Relaxed surfaces of Ti5B8Sn2 (P-3m1)

Miller indices refer to the conventional cell with roughly a = 3.1 Å, c = 20.2 Å. A slab's termination, or an adsorbate's site, needn't be the most stable one. Unless it was free, the lattice is the bulk crystal's, which may come from another functional.

A (0001) slab (8 B, 2 Sn and 5 Ti atoms), relaxed in r2SCAN:
15
Lattice="3.0603 0 0 -1.5302 2.6503 0 0 0 32.1317" pbc="T T F"
Sn 1.53 0.883 7.229
Ti 0 0 9.724
B 1.53 0.883 11.249
B 0 1.767 11.24
Ti 0 0 12.854
B 1.53 0.883 14.463
B 0 1.767 14.462
Ti 0 0 16.066
B 1.53 0.883 17.67
B 0 1.767 17.669
Ti 0 0 19.278
B 1.53 0.883 20.892
B 0 1.767 20.883
Ti 0 0 22.408
Sn 0 1.767 24.902
